Relaxed structures: P63/mmc Ti2AlN(0001) on I-4 BPO4(100)

11 cells of Ti2AlN(0001) on 3 of BPO4(100), with [5-4-10] along [011]; the film is strained by +2.5% and −0.6% in the plane and −0.5% along its normal. The learned potential PET-MAD placed the film on the substrate, for up to three pairs of terminations. DFT then relaxed up to 6 Å on each side of the interface, with the rest of the substrate held and the rest of the film rigid, and the same atoms of each slab alone.

The interface (22 Al, 27 B, 22 N, 108 O, 27 P and 44 Ti atoms), relaxed in r2SCAN+rVV10:
250
Lattice="4.3084 6.6485 0 -8.6168 6.6485 0 0 0 46.08" pbc="T T F"
O -1.537 2.576 7.029
O -5.845 9.225 7.029
O -1.537 9.225 7.029
O -7.691 7.532 7.634
O -3.383 7.532 7.634
O 0.926 7.532 7.634
P -2.148 1.774 8.064
P -6.456 8.423 8.064
P -2.148 8.423 8.064
B 0.087 0.277 8.522
B -4.221 6.925 8.522
B 0.087 6.925 8.522
O -5.503 7.295 8.725
O -1.195 7.295 8.725
O 3.114 7.295 8.725
O -2.752 2.471 9.331
O 1.556 2.471 9.331
O -3.719 5.855 9.252
O 0.59 5.855 9.252
O -2.752 9.119 9.331
O -3.719 12.504 9.252
O -1.123 4.144 9.741
O -5.431 10.792 9.741
O -1.122 10.792 9.741
B -2.16 3.299 10.335
B -6.468 9.948 10.335
B -2.16 9.948 10.335
P -4.329 4.974 10.378
P -0.021 4.974 10.378
P -4.329 11.622 10.378
O -3.195 4.141 10.963
O 1.113 4.141 10.963
O -3.195 10.789 10.963
O -1.534 2.506 11.41
O -5.842 9.154 11.41
O -1.534 9.154 11.41
O -4.93 5.829 11.493
O -0.622 5.829 11.493
O 3.686 5.829 11.493
O -7.58 7.464 11.909
O -3.272 7.464 11.909
O 1.037 7.464 11.909
B 0 0 12.536
P -2.154 1.666 12.527
B -4.309 6.649 12.536
B -0.001 6.649 12.536
P -6.462 8.314 12.527
P -2.154 8.314 12.527
O -1.042 0.819 13.154
O -5.35 7.468 13.154
O -1.042 7.468 13.154
O -2.774 2.505 13.647
O 1.535 2.505 13.647
O -3.689 5.83 13.576
O 0.619 5.83 13.576
O -2.774 9.154 13.647
O -3.689 12.478 13.576
O -1.113 4.143 14.069
O -5.421 10.792 14.069
O -1.113 10.792 14.069
B -2.154 3.324 14.689
B 2.154 3.324 14.689
P -4.308 4.986 14.689
P 0 4.986 14.689
B -2.154 9.973 14.689
P -4.308 11.635 14.689
O -3.196 4.143 15.308
O 1.113 4.143 15.308
O -3.196 10.792 15.308
O -1.535 2.505 15.73
O -5.843 9.154 15.73
O -1.535 9.154 15.73
O -4.928 5.83 15.801
O -0.619 5.829 15.801
O 3.689 5.829 15.801
O -7.575 7.468 16.224
O -3.267 7.467 16.224
O 1.042 7.467 16.224
B 0 0 16.843
P -2.154 1.662 16.843
B -4.308 6.649 16.843
B 0 6.648 16.843
P -6.463 8.311 16.843
P -2.154 8.311 16.843
O -1.042 0.819 17.462
O -5.35 7.468 17.462
O -1.042 7.468 17.462
O -3.689 5.83 17.884
O 0.619 5.83 17.884
O -3.689 12.478 17.884
O -2.774 2.505 17.956
O 1.535 2.505 17.956
O -2.774 9.154 17.956
O -1.113 4.143 18.378
O -5.421 10.792 18.378
O -1.113 10.792 18.378
B -2.154 3.324 18.997
B 2.154 3.324 18.997
P -4.308 4.986 18.997
P 0 4.986 18.997
B -2.154 9.973 18.997
P -4.308 11.635 18.997
O -3.196 4.143 19.616
O 1.113 4.143 19.616
O -3.196 10.792 19.616
O -1.535 2.505 20.038
O -5.843 9.154 20.038
O -1.535 9.154 20.038
O -4.928 5.83 20.11
O -0.619 5.829 20.11
O 3.689 5.829 20.11
O -7.575 7.468 20.532
O -3.267 7.467 20.532
O 1.042 7.467 20.532
P -2.163 8.318 21.135
P 2.156 8.299 21.14
B -8.613 6.647 21.18
B -4.311 6.656 21.159
B -0.017 6.652 21.162
P -6.46 8.323 21.16
O -1.041 0.819 21.777
O -5.351 7.471 21.779
O -1.056 7.482 21.773
O -2.805 2.483 22.239
O 0.547 5.842 22.241
O -3.676 5.896 22.234
O -2.801 9.239 22.173
O 1.596 2.574 22.265
O -3.682 12.56 22.301
O -1.023 3.975 22.676
O -5.369 4.196 22.658
O -5.377 10.917 22.834
B -2.106 9.989 23.201
B -2.134 3.243 23.271
B 2.19 3.397 23.334
P -0.023 4.93 23.335
P -4.239 4.984 23.332
P -4.207 11.69 23.462
O -3.088 4.138 23.842
O 1.151 4.178 23.945
O -3.076 10.764 23.92
O -1.486 9.024 24.103
O -1.664 2.338 24.343
O -5.887 9.207 24.39
O -0.709 5.589 24.541
O -4.727 5.661 24.628
O 1.018 7.119 24.805
O -4.581 12.398 24.787
O -3.319 7.426 24.858
O -7.1 7.168 25.081
P -2.159 8.339 25.278
P 1.704 8.366 25.385
B -3.843 6.269 25.636
B -0.054 6.413 25.574
P -6.588 8.534 25.562
B -7.923 6.238 25.858
O -1.058 7.468 25.923
O 0.718 9.342 26.012
O 0.905 2.633 26.323
O -2.576 9.358 26.331
O 2.544 7.858 26.592
O -5.47 8.362 26.619
Ti -3.327 5.574 27.848
Ti -1.387 10.449 27.812
Ti -0.109 1.292 27.876
Ti -2.841 2.629 27.907
Ti -0.536 4.418 27.858
Ti 1.826 6.171 27.851
Ti -6.026 6.668 27.86
Ti -0.932 7.283 27.937
Ti -3.687 8.535 27.931
Ti -6.387 9.88 27.949
Ti -4.077 11.69 27.856
N -1.151 2.763 28.995
N -3.962 3.968 28.967
N 1.148 4.574 29.015
N -1.588 5.754 29.025
N 3.529 6.386 29.009
N -4.34 6.954 29.023
N 0.788 7.596 28.974
N -7.035 8.17 28.989
N -1.961 8.775 28.987
N -4.685 9.975 29.007
N -2.381 11.771 29.032
Ti -2.222 4.154 30.15
Ti 2.876 4.766 30.148
Ti -0.274 8.978 30.135
Ti 0.522 2.947 30.154
Ti -4.968 5.338 30.159
Ti 0.153 5.953 30.17
Ti -7.694 6.56 30.176
Ti -2.619 7.157 30.18
Ti 2.49 7.786 30.151
Ti -5.372 8.368 30.172
Ti -3.008 10.18 30.152
Al -0.109 1.323 32.392
Al -2.85 2.532 32.392
Al -0.5 4.345 32.392
Al -3.242 5.554 32.392
Al 1.85 6.158 32.392
Al -5.984 6.763 32.392
Al -0.892 7.367 32.392
Al -3.634 8.576 32.392
Al -6.376 9.785 32.392
Al -1.284 10.389 32.392
Al -4.026 11.598 32.392
Ti 0.536 2.936 34.59
Ti -2.206 4.145 34.59
Ti 2.886 4.749 34.59
Ti -4.948 5.354 34.59
Ti 0.144 5.958 34.59
Ti -7.69 6.563 34.59
Ti -2.598 7.167 34.59
Ti 2.494 7.771 34.59
Ti -5.339 8.376 34.59
Ti -0.248 8.98 34.59
Ti -2.989 10.189 34.59
N -1.165 2.735 35.739
N -3.907 3.943 35.739
N 1.185 4.548 35.739
N -6.649 5.152 35.739
N -1.557 5.757 35.739
N 3.535 6.361 35.739
N -4.299 6.965 35.739
N 0.793 7.57 35.739
N -7.04 8.174 35.739
N -1.949 8.779 35.739
N -4.691 9.987 35.739
Ti -0.125 1.326 36.901
Ti -2.867 2.535 36.901
Ti -0.517 4.348 36.901
Ti -3.258 5.557 36.901
Ti 1.833 6.162 36.901
Ti -6 6.766 36.901
Ti -0.908 7.37 36.901
Ti -3.65 8.579 36.901
Ti -6.392 9.788 36.901
Ti -1.3 10.393 36.901
Ti -4.042 11.601 36.901
Al 0.507 2.938 39.123
Al -2.235 4.147 39.123
Al 2.857 4.752 39.123
Al -4.977 5.356 39.123
Al 0.115 5.96 39.123
Al -7.718 6.565 39.123
Al -2.627 7.169 39.123
Al 2.465 7.774 39.123
Al -5.368 8.378 39.123
Al -0.276 8.983 39.123
Al -3.018 10.191 39.123

The strained slab of P63/mmc Ti2AlN(0001) alone (22 Al, 22 N and 44 Ti atoms), relaxed in r2SCAN+rVV10:
88
Lattice="4.3084 6.6485 0 -8.6168 6.6485 0 0 0 25.6" pbc="T T F"
Ti -0.065 1.177 7.172
Ti -2.807 2.386 7.172
Ti -0.457 4.199 7.172
Ti -3.199 5.407 7.173
Ti 1.893 6.012 7.173
Ti -5.941 6.616 7.172
Ti -0.849 7.221 7.173
Ti -3.591 8.43 7.172
Ti -6.332 9.638 7.173
Ti -1.241 10.243 7.173
Ti -3.982 11.452 7.173
N -1.103 2.583 8.288
N -3.845 3.792 8.288
N 1.247 4.396 8.288
N -1.495 5.605 8.288
N 3.597 6.209 8.288
N -4.236 6.814 8.288
N 0.856 7.418 8.288
N -6.978 8.022 8.288
N -1.886 8.627 8.288
N -4.628 9.836 8.288
N -2.278 11.649 8.288
Ti 0.597 2.782 9.446
Ti -2.145 3.991 9.446
Ti 2.947 4.595 9.446
Ti -4.886 5.199 9.446
Ti 0.206 5.804 9.446
Ti -7.628 6.408 9.446
Ti -2.536 7.013 9.446
Ti 2.555 7.617 9.446
Ti -5.278 8.221 9.446
Ti -0.186 8.826 9.446
Ti -2.928 10.035 9.446
Al -0.033 1.171 11.682
Al -2.775 2.379 11.682
Al -0.425 4.193 11.682
Al -3.167 5.402 11.682
Al 1.925 6.006 11.682
Al -5.908 6.61 11.682
Al -0.817 7.215 11.682
Al -3.558 8.424 11.682
Al -6.3 9.632 11.682
Al -1.208 10.237 11.682
Al -3.95 11.445 11.682
Ti 0.611 2.784 13.88
Ti -2.131 3.992 13.88
Ti 2.961 4.597 13.88
Ti -4.872 5.201 13.88
Ti 0.219 5.806 13.88
Ti -7.614 6.41 13.88
Ti -2.522 7.014 13.88
Ti 2.569 7.619 13.88
Ti -5.264 8.223 13.88
Ti -0.172 8.828 13.88
Ti -2.914 10.036 13.88
N -1.09 2.582 15.029
N -3.832 3.791 15.029
N 1.26 4.395 15.029
N -1.482 5.604 15.029
N 3.61 6.208 15.029
N -4.223 6.813 15.029
N 0.868 7.417 15.029
N -6.965 8.022 15.029
N -1.873 8.626 15.029
N -4.615 9.835 15.029
N -2.265 11.648 15.029
Ti -0.05 1.174 16.191
Ti -2.791 2.383 16.191
Ti -0.441 4.196 16.191
Ti -3.183 5.405 16.191
Ti 1.909 6.009 16.191
Ti -5.925 6.613 16.191
Ti -0.833 7.218 16.191
Ti -3.575 8.427 16.191
Ti -6.316 9.635 16.191
Ti -1.225 10.24 16.191
Ti -3.966 11.449 16.191
Al 0.582 2.786 18.413
Al -2.159 3.995 18.413
Al 2.932 4.599 18.413
Al -4.901 5.204 18.413
Al 0.191 5.808 18.413
Al -7.643 6.412 18.413
Al -2.551 7.017 18.413
Al 2.541 7.621 18.413
Al -5.293 8.226 18.413
Al -0.201 8.83 18.413
Al -2.943 10.039 18.413

The interface (22 Al, 27 B, 22 N, 108 O, 27 P and 44 Ti atoms), relaxed in r2SCAN+rVV10:
250
Lattice="4.3084 6.6485 0 -8.6168 6.6485 0 0 0 46.08" pbc="T T F"
O -1.537 2.576 6.591
O -5.845 9.225 6.591
O -1.537 9.225 6.591
O -7.691 7.532 7.196
O -3.383 7.532 7.196
O 0.926 7.532 7.196
P -2.148 1.774 7.626
P -6.456 8.423 7.626
P -2.148 8.423 7.626
B 0.087 0.277 8.084
B -4.221 6.925 8.084
B 0.087 6.925 8.084
O -5.503 7.295 8.287
O -1.195 7.295 8.287
O 3.114 7.295 8.287
O -3.719 5.855 8.814
O 0.59 5.855 8.814
O -3.719 12.504 8.814
O -2.752 2.471 8.893
O 1.556 2.471 8.893
O -2.752 9.119 8.893
O -1.123 4.144 9.303
O -5.431 10.792 9.303
O -1.122 10.792 9.303
B -2.16 3.299 9.898
P -4.329 4.974 9.94
P -0.021 4.974 9.94
B -6.468 9.948 9.898
B -2.16 9.948 9.898
P -4.329 11.622 9.94
O -3.195 4.141 10.525
O 1.113 4.141 10.525
O -3.195 10.789 10.525
O -1.534 2.506 10.972
O -5.842 9.154 10.972
O -1.534 9.154 10.972
O -4.93 5.829 11.056
O -0.622 5.829 11.056
O 3.686 5.829 11.056
O -7.58 7.464 11.471
O -3.272 7.464 11.471
O 1.037 7.464 11.471
B 0 0 12.098
P -2.154 1.666 12.089
B -4.309 6.649 12.098
B -0.001 6.649 12.098
P -6.462 8.314 12.089
P -2.154 8.314 12.089
O -1.042 0.819 12.716
O -5.35 7.468 12.716
O -1.042 7.468 12.716
O -3.689 5.83 13.138
O 0.619 5.83 13.138
O -3.689 12.478 13.138
O -2.774 2.505 13.209
O 1.535 2.505 13.209
O -2.774 9.154 13.209
O -1.113 4.143 13.631
O -5.421 10.792 13.631
O -1.113 10.792 13.631
B -2.154 3.324 14.251
B 2.154 3.324 14.251
P -4.308 4.986 14.251
P 0 4.986 14.251
B -2.154 9.973 14.251
P -4.308 11.635 14.251
O -3.196 4.143 14.87
O 1.113 4.143 14.87
O -3.196 10.792 14.87
O -1.535 2.505 15.292
O -5.843 9.154 15.292
O -1.535 9.154 15.292
O -4.928 5.83 15.363
O -0.619 5.829 15.363
O 3.689 5.829 15.363
O -7.575 7.468 15.786
O -3.267 7.467 15.786
O 1.042 7.467 15.786
B 0 0 16.405
P -2.154 1.662 16.405
B -4.308 6.649 16.405
B 0 6.648 16.405
P -6.463 8.311 16.405
P -2.154 8.311 16.405
O -1.042 0.819 17.024
O -5.35 7.468 17.024
O -1.042 7.468 17.024
O -3.689 5.83 17.446
O 0.619 5.83 17.446
O -3.689 12.478 17.446
O -2.774 2.505 17.518
O 1.535 2.505 17.518
O -2.774 9.154 17.518
O -1.113 4.143 17.94
O -5.421 10.792 17.94
O -1.113 10.792 17.94
B -2.154 3.324 18.559
B 2.154 3.324 18.559
P -4.308 4.986 18.559
P 0 4.986 18.559
B -2.154 9.973 18.559
P -4.308 11.635 18.559
O -3.196 4.143 19.178
O 1.113 4.143 19.178
O -3.196 10.792 19.178
O -1.535 2.505 19.601
O -5.843 9.154 19.601
O -1.535 9.154 19.601
O -4.928 5.83 19.672
O -0.619 5.829 19.672
O 3.689 5.829 19.672
O -7.575 7.468 20.094
O -3.267 7.467 20.094
O 1.042 7.467 20.094
P -2.147 1.669 20.718
B -4.311 6.644 20.733
B 0.01 6.649 20.734
B 4.303 6.649 20.719
P -6.461 8.3 20.696
P -2.15 8.307 20.715
O -1.038 0.817 21.339
O -5.354 7.468 21.332
O -1.038 7.461 21.344
O 1.517 2.518 21.78
O -2.699 2.581 21.811
O -3.728 5.865 21.823
O 0.685 5.901 21.822
O -2.77 9.169 21.811
O -3.704 12.501 21.789
O -5.335 10.709 22.24
O -1.041 4.306 22.313
O -1.04 10.732 22.292
B -2.058 3.405 22.849
B -6.398 9.884 22.817
P -4.276 4.962 22.944
B -2.119 9.936 22.873
P -4.267 11.592 22.883
P 0.153 5.013 22.957
O 1.257 4.083 23.469
O -3.094 4.17 23.488
O -3.111 10.805 23.478
O -1.39 2.582 23.836
O -5.805 8.908 23.755
O -1.601 9.064 23.898
O -4.859 12.319 24.119
O -4.873 5.634 24.194
O -0.21 5.742 24.28
O -3.23 7.228 24.427
O 1.388 7.383 24.372
O -7.508 7.197 24.496
P -2.07 1.884 25.014
P -6.459 8.241 24.962
P -2.33 8.333 25.034
B 0.732 6.424 25.149
B -4.142 6.415 25.225
B -4.034 12.883 25.161
O -2.99 2.777 25.803
O -5.398 7.414 25.758
O -0.941 1.309 25.86
O 1.58 2.645 25.874
O -1.201 7.735 25.86
O -3.24 9.242 25.852
Al 1.356 6.209 27.346
Al -4.071 12.127 27.324
Al -3.491 5.847 27.386
Al 1.93 3.403 27.532
Al -0.464 1.65 27.612
Al -3.209 2.975 27.59
Al -3.783 9.082 27.6
Al -0.86 4.679 27.666
Al -6.01 7.101 27.651
Al -1.139 7.643 27.656
Al -1.497 10.88 27.68
Ti 2.642 5.142 29.579
Ti -7.928 6.957 29.644
Ti 0.253 3.319 29.686
Ti -2.504 4.522 29.727
Ti -0.132 6.31 29.716
Ti -2.891 7.525 29.667
Ti 2.171 8.12 29.661
Ti -5.589 8.775 29.668
Ti -0.546 9.365 29.699
Ti -3.246 10.617 29.694
Ti -5.177 5.738 29.766
N 0.928 4.924 30.845
N 3.269 6.742 30.809
N -7.306 8.564 30.848
N -4.963 10.396 30.835
N -1.452 3.106 30.851
N -4.186 4.319 30.915
N -6.912 5.557 30.877
N -1.832 6.135 30.877
N -4.569 7.369 30.886
N 0.502 7.943 30.863
N -2.237 9.17 30.863
Ti -0.407 1.706 31.995
Ti -3.146 2.905 32.026
Ti 1.957 3.538 31.993
Ti -0.79 4.725 32.019
Ti -3.524 5.952 32.046
Ti 1.572 6.539 32.005
Ti -6.279 7.167 32.022
Ti -1.191 7.755 32.017
Ti -3.929 8.978 32.013
Ti -1.583 10.78 32.034
Ti -4.329 12.001 31.995
Al 0.23 3.329 34.233
Al -2.512 4.538 34.233
Al 2.58 5.142 34.233
Al -5.253 5.747 34.233
Al -0.162 6.351 34.233
Al -7.995 6.955 34.233
Al -2.903 7.56 34.233
Al 2.188 8.164 34.233
Al -5.645 8.769 34.233
Al -0.553 9.373 34.233
Al -3.295 10.582 34.233
Ti -0.412 1.718 36.454
Ti -3.154 2.927 36.454
Ti 1.938 3.531 36.454
Ti -0.804 4.74 36.454
Ti -3.546 5.949 36.454
Ti 1.546 6.553 36.454
Ti -6.287 7.158 36.454
Ti -1.196 7.762 36.454
Ti -3.937 8.971 36.454
Ti -1.587 10.784 36.454
Ti -4.329 11.993 36.454
N -1.453 3.126 37.589
N -4.195 4.335 37.589
N 0.897 4.939 37.589
N -6.937 5.544 37.589
N -1.845 6.148 37.589
N 3.247 6.752 37.589
N -4.587 7.357 37.589
N 0.505 7.961 37.589
N -7.328 8.566 37.589
N -2.236 9.17 37.589
N -4.978 10.379 37.589
Ti 0.242 3.332 38.727
Ti -2.5 4.54 38.727
Ti 2.592 5.145 38.727
Ti -5.242 5.749 38.727
Ti -0.15 6.354 38.727
Ti -7.983 6.958 38.727
Ti -2.892 7.562 38.727
Ti 2.2 8.167 38.727
Ti -5.633 8.771 38.727
Ti -0.541 9.376 38.727
Ti -3.283 10.584 38.727

The strained slab of P63/mmc Ti2AlN(0001) alone (22 Al, 22 N and 44 Ti atoms), relaxed in r2SCAN+rVV10:
88
Lattice="4.3084 6.6485 0 -8.6168 6.6485 0 0 0 25.6" pbc="T T F"
Al -0.003 1.226 7.179
Al -2.745 2.435 7.179
Al -0.395 4.248 7.179
Al -3.137 5.457 7.179
Al 1.955 6.061 7.179
Al -5.879 6.666 7.18
Al -0.787 7.271 7.179
Al -3.529 8.479 7.179
Al -6.27 9.688 7.179
Al -1.179 10.292 7.179
Al -3.921 11.501 7.18
Ti 0.634 2.844 9.381
Ti -2.108 4.053 9.381
Ti 2.984 4.657 9.381
Ti -4.849 5.261 9.381
Ti 0.242 5.866 9.381
Ti -7.591 6.47 9.381
Ti -2.499 7.075 9.381
Ti 2.592 7.679 9.381
Ti -5.241 8.283 9.381
Ti -0.149 8.888 9.381
Ti -2.891 10.097 9.381
N -1.071 2.644 10.556
N -3.813 3.853 10.556
N 1.279 4.458 10.556
N -6.554 5.062 10.556
N -1.462 5.667 10.556
N 3.629 6.271 10.556
N -4.204 6.875 10.556
N 0.888 7.48 10.556
N -6.946 8.084 10.556
N -1.854 8.689 10.556
N -4.596 9.897 10.556
Ti -0.035 1.235 11.707
Ti -2.777 2.444 11.707
Ti -0.427 4.257 11.707
Ti -3.169 5.466 11.707
Ti 1.923 6.07 11.707
Ti -5.91 6.675 11.707
Ti -0.819 7.279 11.707
Ti -3.56 8.488 11.707
Ti -6.302 9.697 11.707
Ti -1.21 10.301 11.707
Ti -3.952 11.51 11.707
Al 0.601 2.85 13.919
Al -2.141 4.059 13.919
Al 2.951 4.664 13.919
Al -4.882 5.268 13.919
Al 0.209 5.872 13.919
Al -7.624 6.477 13.919
Al -2.532 7.081 13.919
Al 2.559 7.686 13.919
Al -5.274 8.29 13.919
Al -0.182 8.895 13.919
Al -2.924 10.103 13.919
Ti -0.041 1.239 16.14
Ti -2.783 2.448 16.14
Ti -0.433 4.261 16.14
Ti -3.175 5.47 16.14
Ti 1.917 6.075 16.14
Ti -5.916 6.679 16.14
Ti -0.825 7.283 16.14
Ti -3.566 8.492 16.14
Ti -6.308 9.701 16.14
Ti -1.216 10.305 16.14
Ti -3.958 11.514 16.14
N -1.082 2.647 17.275
N -3.824 3.856 17.275
N 1.268 4.46 17.275
N -6.566 5.065 17.275
N -1.474 5.669 17.275
N 3.618 6.274 17.275
N -4.216 6.878 17.275
N 0.876 7.482 17.275
N -6.957 8.087 17.275
N -1.866 8.691 17.275
N -4.607 9.9 17.275
Ti 0.613 2.853 18.413
Ti -2.129 4.062 18.413
Ti 2.963 4.666 18.413
Ti -4.871 5.271 18.413
Ti 0.221 5.875 18.413
Ti -7.612 6.479 18.413
Ti -2.521 7.084 18.413
Ti 2.571 7.688 18.413
Ti -5.262 8.293 18.413
Ti -0.17 8.897 18.413
Ti -2.912 10.106 18.413
